Relaxed surfaces of Zn24S23 (Pm)

Miller indices refer to the conventional cell with roughly a = 3.8 Å, b = 11.3 Å, c = 21.3 Å, beta = 90.7°. A slab's termination, or an adsorbate's site, needn't be the most stable one. Unless it was free, the lattice is the bulk crystal's, which may come from another functional.

A (010) slab (23 S and 24 Zn atoms), relaxed in r2SCAN with the first 16 atoms held:
47
Lattice="3.8093 0 0 0.2545 21.2604 0 0 0 23.7222" pbc="T T F"
Zn 3.776 0.121 10.725
S 1.968 4.022 10.694
Zn 3.872 5.375 10.72
S 1.977 14.904 10.711
Zn 3.881 16.261 10.678
S 2.113 20.072 10.659
S 1.973 9.462 10.771
Zn 3.877 10.813 10.775
S 3.805 1.43 12.638
Zn 1.907 2.749 12.638
S 3.878 6.708 12.638
Zn 1.973 8.065 12.638
S 3.876 12.215 12.638
Zn 1.971 13.578 12.638
S 3.96 17.503 12.638
Zn 2.062 18.817 12.638
S 1.933 4.08 6.752
S 1.967 9.395 6.827
S 1.98 14.654 6.759
Zn 3.838 5.13 7.324
Zn 3.884 15.719 7.289
Zn 3.872 10.46 7.372
Zn 1.254 20.883 7.589
Zn 2.024 18.864 8.566
S 0.017 1.421 8.735
Zn 1.908 2.794 8.675
S 3.9 17.507 8.693
Zn 1.961 8.16 8.79
Zn 1.978 13.519 8.788
S 3.863 6.803 8.866
S 3.882 12.169 8.875
S 1.925 4.116 14.538
S 1.975 9.489 14.501
Zn 3.835 5.461 14.643
Zn 3.883 10.854 14.583
S 2.029 14.87 14.561
Zn 3.939 16.213 14.632
S 2.105 20.127 14.56
Zn 3.762 0.201 14.657
Zn 1.944 7.795 16.021
Zn 2.002 13.13 16.033
Zn 1.883 2.451 16.082
Zn 2.063 18.447 16.086
S 3.787 1.396 16.639
S 3.849 6.731 16.576
S 3.907 12.06 16.565
S 3.967 17.388 16.628

A (010) slab (23 S and 24 Zn atoms), relaxed in r2SCAN with the first 16 atoms held:
47
Lattice="3.8093 0 0 0.2545 21.2604 0 0 0 23.4849" pbc="T T F"
Zn 1.915 18.996 10.422
S 0.101 1.279 10.613
Zn 1.992 2.654 10.69
S 3.828 17.624 10.66
S 3.877 6.776 10.764
Zn 1.973 8.12 10.769
S 3.878 12.149 10.769
Zn 1.974 13.489 10.767
Zn 3.776 0.121 12.624
S 1.968 4.022 12.593
Zn 3.872 5.375 12.62
S 1.977 14.904 12.61
Zn 3.881 16.261 12.578
S 2.113 20.072 12.559
S 1.973 9.462 12.671
Zn 3.877 10.813 12.674
S 0.142 6.691 6.846
S 3.856 12.081 6.833
S 0.474 0.983 7.023
S 3.71 17.865 7.023
Zn 2.047 7.76 7.39
Zn 1.951 13.156 7.374
Zn 2.382 2.122 7.525
Zn 1.814 18.831 7.825
Zn 3.807 16.277 8.721
S 2.097 4.022 8.792
Zn 0.167 5.421 8.781
Zn 3.883 10.843 8.784
S 1.912 14.897 8.832
S 1.984 9.485 8.873
Zn 1.071 20.974 8.96
S 3.799 1.474 14.517
S 3.864 6.763 14.514
S 3.894 12.21 14.535
S 3.968 17.507 14.531
Zn 1.901 2.801 14.626
Zn 1.962 8.126 14.624
Zn 1.992 13.58 14.587
Zn 2.071 18.838 14.576
Zn 3.824 5.084 16.044
Zn 3.876 10.476 16.015
Zn 3.93 15.814 16.044
Zn 4.005 21.06 16.052
S 1.919 4.023 16.59
S 1.972 9.4 16.557
S 2.026 14.751 16.586
S 2.1 20.006 16.586

A (100) slab (69 S and 72 Zn atoms), relaxed in r2SCAN with the first 47 atoms held:
141
Lattice="11.335 0 0 0 21.2619 0 0 0 23.7099" pbc="T T F"
S 1.791 3.547 10.779
S 9.544 3.547 10.779
Zn 3.708 4.91 10.848
Zn 7.627 4.91 10.848
Zn 0 5.011 10.841
S 5.668 3.667 10.912
S 1.899 9.022 10.895
S 5.668 8.955 10.892
S 9.436 9.022 10.895
Zn 0 10.366 10.911
Zn 3.805 10.358 10.91
Zn 7.53 10.358 10.91
S 5.668 19.741 10.95
Zn 3.755 21.05 10.937
Zn 7.58 21.05 10.937
S 1.895 14.394 10.958
S 9.44 14.394 10.958
S 5.668 14.462 10.959
Zn 0 15.74 10.985
Zn 3.75 15.796 10.97
Zn 7.585 15.796 10.97
S 1.744 19.89 11.056
S 9.591 19.89 11.056
Zn 0 0.155 11.767
Zn 1.553 2.153 12.658
Zn 9.782 2.153 12.658
S 3.689 1.075 12.844
S 7.646 1.075 12.844
Zn 5.668 2.33 12.808
S 3.741 6.244 12.77
S 7.594 6.244 12.77
S 0 6.32 12.759
Zn 5.668 7.57 12.78
Zn 1.897 7.659 12.784
Zn 9.438 7.659 12.784
S 0 11.684 12.831
S 3.801 11.686 12.831
S 7.534 11.686 12.831
Zn 1.899 13.028 12.847
Zn 9.436 13.028 12.847
Zn 5.668 13.082 12.847
Zn 5.668 18.399 12.845
S 0 17.055 12.906
S 3.724 17.125 12.89
S 7.611 17.125 12.89
Zn 1.821 18.493 12.931
Zn 9.514 18.493 12.931
S 1.842 3.53 6.897
S 9.493 3.53 6.897
S 5.668 3.557 6.932
S 1.897 8.996 6.961
S 5.668 8.952 6.983
S 9.438 8.996 6.961
S 1.897 14.379 7.018
S 9.438 14.379 7.018
S 5.668 19.645 6.966
S 5.668 14.459 7.057
S 1.688 19.982 7.209
S 9.647 19.982 7.209
Zn 0 4.677 7.441
Zn 3.739 4.564 7.487
Zn 7.596 4.564 7.487
Zn 0 10.055 7.522
Zn 3.792 10.051 7.535
Zn 7.543 10.051 7.535
Zn 3.778 20.713 7.547
Zn 7.557 20.713 7.547
Zn 0 15.442 7.577
Zn 3.751 15.501 7.606
Zn 7.584 15.501 7.606
Zn 0 0.145 8.034
Zn 1.492 2.168 8.787
Zn 9.843 2.168 8.787
Zn 5.668 2.388 8.927
Zn 5.668 7.646 8.899
Zn 1.901 7.724 8.895
Zn 9.434 7.724 8.895
S 3.754 6.307 8.974
S 7.581 6.307 8.974
S 0 6.379 8.954
S 0 11.756 9.035
S 3.796 11.761 9.04
S 7.539 11.761 9.04
Zn 1.896 13.115 8.955
Zn 9.439 13.115 8.955
Zn 5.668 13.157 8.965
Zn 5.668 18.468 8.957
Zn 1.784 18.604 9.024
Zn 9.551 18.604 9.024
S 3.695 1.141 9.058
S 7.64 1.141 9.058
S 0 17.118 9.113
S 3.707 17.211 9.106
S 7.628 17.211 9.106
S 1.799 3.57 14.56
S 9.536 3.57 14.56
S 5.668 3.64 14.727
Zn 3.726 4.928 14.73
Zn 7.609 4.928 14.73
Zn 0 5.031 14.729
S 5.668 8.944 14.686
S 1.895 9.003 14.695
S 9.44 9.003 14.695
Zn 3.801 10.347 14.787
Zn 7.534 10.347 14.787
Zn 0 10.362 14.795
S 1.895 14.379 14.759
S 5.668 14.422 14.755
S 9.44 14.379 14.759
Zn 3.764 15.771 14.835
Zn 7.571 15.771 14.835
S 5.668 19.748 14.765
Zn 3.77 21.081 14.827
Zn 7.565 21.081 14.827
Zn 0 15.728 14.861
S 1.796 19.816 14.882
S 9.539 19.816 14.882
Zn 0 21.254 15.393
Zn 1.713 1.818 15.991
Zn 9.622 1.818 15.991
Zn 5.668 7.203 16.158
Zn 1.893 7.279 16.17
Zn 9.443 7.279 16.17
Zn 1.895 12.644 16.231
Zn 9.44 12.644 16.231
Zn 5.668 12.675 16.214
Zn 5.668 2.01 16.308
Zn 1.878 18.027 16.305
Zn 9.457 18.027 16.305
Zn 5.668 18.053 16.273
S 3.754 6.149 16.703
S 7.581 6.149 16.703
S 0 6.199 16.718
S 3.677 1.004 16.829
S 7.658 1.004 16.829
S 0 11.57 16.773
S 3.792 11.569 16.758
S 7.543 11.569 16.758
S 3.78 16.975 16.824
S 7.555 16.975 16.824
S 0 16.935 16.851

A (10-1) slab (69 S and 72 Zn atoms), relaxed in r2SCAN with the first 52 atoms held:
141
Lattice="11.335 0 0 0 21.5555 0 0 0 24.9736" pbc="T T F"
S 0 12.547 10.489
S 3.801 12.549 10.489
S 7.534 12.549 10.489
Zn 3.755 0.504 10.727
Zn 7.58 0.504 10.727
S 5.668 20.773 10.971
S 1.744 20.938 11.05
S 9.591 20.938 11.05
Zn 5.668 8.488 11.166
Zn 1.897 8.577 11.154
Zn 9.438 8.577 11.154
S 3.741 7.181 11.39
S 7.594 7.181 11.39
S 0 7.255 11.366
Zn 0 1.011 11.479
Zn 0 16.841 11.713
Zn 3.75 16.893 11.688
Zn 7.585 16.893 11.688
S 1.895 15.511 11.924
S 9.44 15.511 11.924
S 5.668 15.579 11.913
Zn 1.553 3.135 12.004
Zn 9.782 3.135 12.004
Zn 5.668 3.336 12.119
S 3.689 2.107 12.377
S 7.646 2.107 12.377
Zn 0 11.538 12.589
Zn 3.805 11.53 12.59
Zn 7.53 11.53 12.59
S 5.668 10.147 12.82
S 1.899 10.213 12.811
S 9.436 10.213 12.811
Zn 5.668 19.787 13.074
Zn 1.821 19.894 13.142
Zn 9.514 19.894 13.142
S 3.724 18.541 13.344
S 7.611 18.541 13.344
S 0 18.475 13.371
Zn 3.708 6.157 13.492
Zn 7.627 6.157 13.492
Zn 0 6.255 13.467
S 1.791 4.804 13.665
S 9.544 4.804 13.665
S 5.668 4.945 13.775
Zn 1.899 14.5 14.025
Zn 9.436 14.5 14.025
Zn 5.668 14.554 14.016
S 0 13.175 14.246
S 3.801 13.177 14.246
S 7.534 13.177 14.246
Zn 3.755 1.132 14.484
Zn 7.58 1.132 14.484
S 5.668 19.921 7.05
S 1.691 20.301 7.249
S 9.644 20.301 7.249
Zn 3.785 21.037 7.444
Zn 7.55 21.037 7.444
S 0 6.432 7.459
S 3.761 6.378 7.487
S 7.575 6.378 7.487
Zn 1.892 7.538 7.813
Zn 5.668 7.468 7.843
Zn 9.443 7.538 7.813
Zn 0 0.16 7.892
S 1.897 14.76 8.041
S 9.438 14.76 8.041
S 5.668 14.848 8.061
Zn 0 15.91 8.405
Zn 3.751 15.974 8.421
Zn 7.585 15.974 8.421
S 3.665 1.492 8.504
S 7.67 1.492 8.504
Zn 1.372 2.197 8.818
Zn 9.963 2.197 8.818
Zn 5.668 2.513 8.812
S 5.668 9.5 8.911
S 1.897 9.558 8.882
S 9.438 9.558 8.882
Zn 0 10.718 9.275
Zn 3.798 10.709 9.291
Zn 7.537 10.709 9.291
Zn 5.668 19.144 9.282
Zn 1.791 19.279 9.347
Zn 9.544 19.279 9.347
S 0 17.844 9.591
S 3.71 17.936 9.564
S 7.625 17.936 9.564
Zn 0 5.638 9.686
Zn 3.702 5.567 9.7
Zn 7.634 5.567 9.7
S 1.801 4.187 9.877
S 9.534 4.187 9.877
S 5.668 4.371 10.006
Zn 1.899 13.93 10.218
Zn 9.436 13.93 10.218
Zn 5.668 13.978 10.218
S 1.721 0.042 14.711
S 9.614 0.042 14.711
S 5.668 21.413 14.652
S 0 7.919 15.044
S 3.744 7.841 15.074
S 7.591 7.841 15.074
Zn 5.668 9.189 15.079
Zn 1.904 9.278 15.071
Zn 9.431 9.278 15.071
Zn 0 1.836 15.342
S 1.891 16.18 15.642
S 5.668 16.227 15.629
S 9.444 16.18 15.642
Zn 0 17.515 15.59
Zn 3.759 17.543 15.556
Zn 7.576 17.543 15.556
Zn 1.816 3.779 15.905
Zn 9.519 3.779 15.905
Zn 5.668 3.834 16.098
S 3.735 2.578 16.213
S 7.6 2.578 16.213
Zn 1.869 20.124 16.449
Zn 9.466 20.124 16.449
Zn 3.794 12.036 16.514
Zn 7.541 12.036 16.514
Zn 0 12.053 16.518
Zn 5.668 20.07 16.495
S 5.668 10.743 16.676
S 1.892 10.791 16.694
S 9.443 10.791 16.694
Zn 0 6.465 16.794
Zn 3.758 6.385 16.857
Zn 7.577 6.385 16.857
S 0 19.14 17.222
S 3.751 19.157 17.201
S 7.584 19.157 17.201
Zn 1.893 14.675 17.393
Zn 5.668 14.703 17.367
Zn 9.442 14.675 17.393
S 1.832 5.429 17.52
S 9.503 5.429 17.52
S 5.668 5.558 17.659
S 0 13.767 18.112
S 3.792 13.765 18.093
S 7.543 13.765 18.093

A (031) slab (69 S and 72 Zn atoms), relaxed in r2SCAN with the first 53 atoms held:
141
Lattice="3.8093 0 0 0.7634 64.7805 0 0 0 24.9806" pbc="T T F"
S 3.877 8.324 10.553
S 4.132 29.919 10.564
S 4.387 51.445 10.57
Zn 4.135 39.575 10.69
Zn 3.872 17.894 10.777
Zn 4.39 61.193 10.828
S 1.965 16.582 11.01
S 2.232 38.245 10.96
S 2.486 59.851 11.033
Zn 2.246 25.848 11.212
Zn 1.992 4.278 11.347
Zn 2.416 47.547 11.263
S 0.355 24.48 11.377
S 4.314 46.248 11.494
S 0.101 2.938 11.664
Zn 3.878 12.621 11.714
Zn 4.132 34.227 11.738
Zn 4.386 55.812 11.686
Zn 1.915 20.958 11.809
S 1.973 11.301 11.948
S 2.482 54.482 11.926
S 2.227 32.897 11.971
Zn 2.316 42.434 12.172
S 3.828 19.649 12.284
S 4.215 41.141 12.402
S 4.337 62.871 12.477
Zn 2.424 64.263 12.472
Zn 4.127 28.864 12.636
Zn 3.888 7.33 12.654
Zn 4.381 50.467 12.692
S 2.222 27.528 12.847
S 1.984 6.012 12.888
S 2.477 49.14 12.954
Zn 1.974 15.596 13.112
Zn 2.226 37.276 13.088
Zn 2.483 58.78 13.096
S 3.878 14.277 13.349
S 4.131 35.934 13.327
S 4.387 57.46 13.329
Zn 0.793 1.732 13.649
Zn 4.031 23.692 13.56
Zn 4.285 45.294 13.606
S 2.113 22.391 13.725
S 2.368 44.016 13.9
Zn 2.482 53.494 14.034
Zn 1.973 10.31 14.053
Zn 2.227 31.848 14.053
S 3.877 8.987 14.284
S 4.132 30.512 14.291
S 4.386 52.172 14.273
Zn 3.881 18.642 14.41
Zn 4.135 40.26 14.548
Zn 4.381 61.742 14.497
S 2.267 37.279 7.097
S 2.533 58.93 7.127
S 1.856 16.064 7.214
Zn 4.172 38.375 7.401
S 4.287 45.398 7.503
Zn 4.438 60.028 7.461
S 3.808 2.199 7.591
Zn 3.758 17.172 7.606
S 0.701 23.539 7.841
Zn 2.382 46.511 7.832
Zn 1.903 3.297 7.927
S 1.955 10.52 8.085
S 2.234 32.11 8.094
S 2.489 53.702 8.11
Zn 2.611 24.7 8.164
Zn 3.86 11.673 8.435
Zn 4.138 33.261 8.444
S 4.18 40.453 8.398
Zn 4.394 54.861 8.461
S 4.457 62.054 8.525
S 3.729 19.213 8.674
Zn 2.274 41.6 8.772
S 2.371 26.864 8.946
Zn 2.552 63.204 8.908
S 2.412 48.489 8.955
S 1.954 5.277 9.062
Zn 1.925 14.965 9.291
Zn 1.826 20.368 9.345
Zn 2.247 36.527 9.347
Zn 4.316 49.64 9.337
Zn 3.86 6.437 9.417
Zn 0.455 28.044 9.392
Zn 2.5 58.171 9.363
S 3.836 13.647 9.557
S 4.15 35.22 9.596
S 4.403 56.844 9.581
Zn 4.267 44.73 9.761
Zn 3.802 1.514 9.854
Zn 1.042 22.678 10.032
S 2.353 43.41 10.018
S 1.882 0.22 10.144
Zn 1.972 9.692 10.26
Zn 2.22 31.301 10.278
Zn 2.487 52.84 10.277
S 1.98 17.313 14.595
S 2.232 38.905 14.676
S 2.481 60.424 14.691
S 0.126 3.497 15.076
Zn 2.008 4.943 15.076
S 4.052 25.361 15.133
Zn 2.154 26.693 15.175
S 0.555 46.874 15.303
Zn 2.45 48.242 15.26
Zn 4.127 34.924 15.537
Zn 3.886 13.32 15.582
S 2.221 33.591 15.612
S 2.478 55.186 15.633
Zn 4.383 56.5 15.554
S 1.983 11.989 15.681
Zn 2.068 21.264 16.095
S 3.968 20.029 16.174
Zn 2.227 42.938 16.243
S 4.117 41.659 16.319
S 4.468 63.134 16.317
Zn 1.978 15.952 16.436
Zn 0.11 7.755 16.511
Zn 2.232 37.492 16.473
Zn 2.478 59.04 16.507
Zn 4.094 29.472 16.606
Zn 4.376 51.097 16.58
S 2.018 6.485 16.688
Zn 2.567 64.262 16.663
S 2.187 28.23 16.776
Zn 1.497 45.173 16.757
S 2.471 49.862 16.783
Zn 4.005 23.903 16.914
Zn 3.809 2.233 16.96
S 3.883 15.005 17.161
S 4.136 36.534 17.187
S 4.383 58.097 17.224
Zn 2.005 10.417 17.385
Zn 2.199 32.133 17.406
Zn 2.473 53.724 17.424
S 2.099 23.003 17.633
S 1.904 1.413 17.832
S 3.91 9.496 18.081
S 4.104 31.245 18.132
S 4.378 52.842 18.148

A (010) slab (46 S and 48 Zn atoms), relaxed in r2SCAN:
94
Lattice="3.8093 0 0 0.5089 42.5207 0 0 0 25.275" pbc="T T F"
S 2.165 25.327 6.598
S 2.207 30.739 6.582
S 2.232 36.125 6.636
Zn 4.07 26.335 7.171
Zn 4.112 31.774 7.158
Zn 4.136 37.146 7.232
Zn 1.506 42.197 7.602
Zn 2.148 23.89 8.446
S 4.05 22.623 8.544
Zn 2.194 29.428 8.498
S 4.095 28.114 8.639
Zn 2.23 34.822 8.563
S 3.971 17.356 8.722
S 4.132 33.495 8.666
S 4.146 38.871 8.73
Zn 2.26 40.198 8.731
S 3.825 1.612 8.79
S 3.861 6.814 8.842
S 3.908 12.067 8.828
Zn 2.067 18.449 9.244
Zn 1.903 2.689 9.423
Zn 1.956 7.877 9.417
Zn 2.004 13.13 9.381
Zn 4.019 21.537 10.492
S 2.171 25.42 10.455
Zn 4.079 26.74 10.548
S 2.217 30.792 10.477
S 2.25 36.149 10.539
Zn 4.125 32.126 10.588
Zn 3.946 16.175 10.695
S 2.107 20.164 10.729
Zn 4.155 37.484 10.683
S 2.373 41.46 10.735
Zn 3.85 5.645 10.834
Zn 3.885 10.878 10.811
Zn 3.774 0.265 10.868
S 2.035 14.837 10.884
S 1.942 4.277 10.964
S 1.977 9.539 10.959
Zn 2.147 24.166 12.347
Zn 2.207 29.468 12.369
Zn 2.248 34.8 12.439
S 4.047 22.827 12.521
S 4.109 28.126 12.453
S 4.15 33.456 12.493
Zn 2.073 18.851 12.622
S 4.225 38.764 12.603
S 3.971 17.504 12.672
Zn 2.327 40.112 12.653
S 3.793 1.567 12.754
S 3.854 6.866 12.822
S 3.895 12.195 12.782
Zn 1.993 13.54 12.836
Zn 1.892 2.906 12.928
Zn 1.952 8.207 12.906
S 2.197 25.538 14.311
S 2.231 30.799 14.316
Zn 4.029 21.526 14.407
Zn 4.104 26.906 14.441
S 2.29 36.097 14.391
S 2.118 20.199 14.54
Zn 4.14 32.139 14.464
S 2.361 41.424 14.546
Zn 3.901 16.224 14.592
Zn 4.2 37.435 14.58
Zn 3.824 5.479 14.727
Zn 3.87 10.866 14.688
S 1.995 14.888 14.736
Zn 3.764 0.276 14.783
S 1.916 4.16 14.82
S 1.963 9.532 14.798
Zn 2.157 23.95 15.852
Zn 2.211 29.137 15.858
Zn 2.258 34.39 15.894
Zn 2.321 39.71 16.032
S 4.115 28.074 16.433
S 4.163 33.327 16.447
S 3.892 17.611 16.545
Zn 2.006 18.937 16.544
S 4.079 22.872 16.485
S 3.84 6.853 16.636
S 3.878 12.235 16.609
S 4.226 38.616 16.553
S 3.796 1.362 16.731
Zn 1.976 13.561 16.712
Zn 1.894 2.63 16.829
Zn 1.939 8.168 16.777
Zn 1.252 20.937 17.673
Zn 3.882 15.886 18.043
Zn 3.815 5.075 18.104
Zn 3.857 10.514 18.117
S 1.977 14.865 18.639
S 1.91 4.066 18.678
S 1.952 9.479 18.693
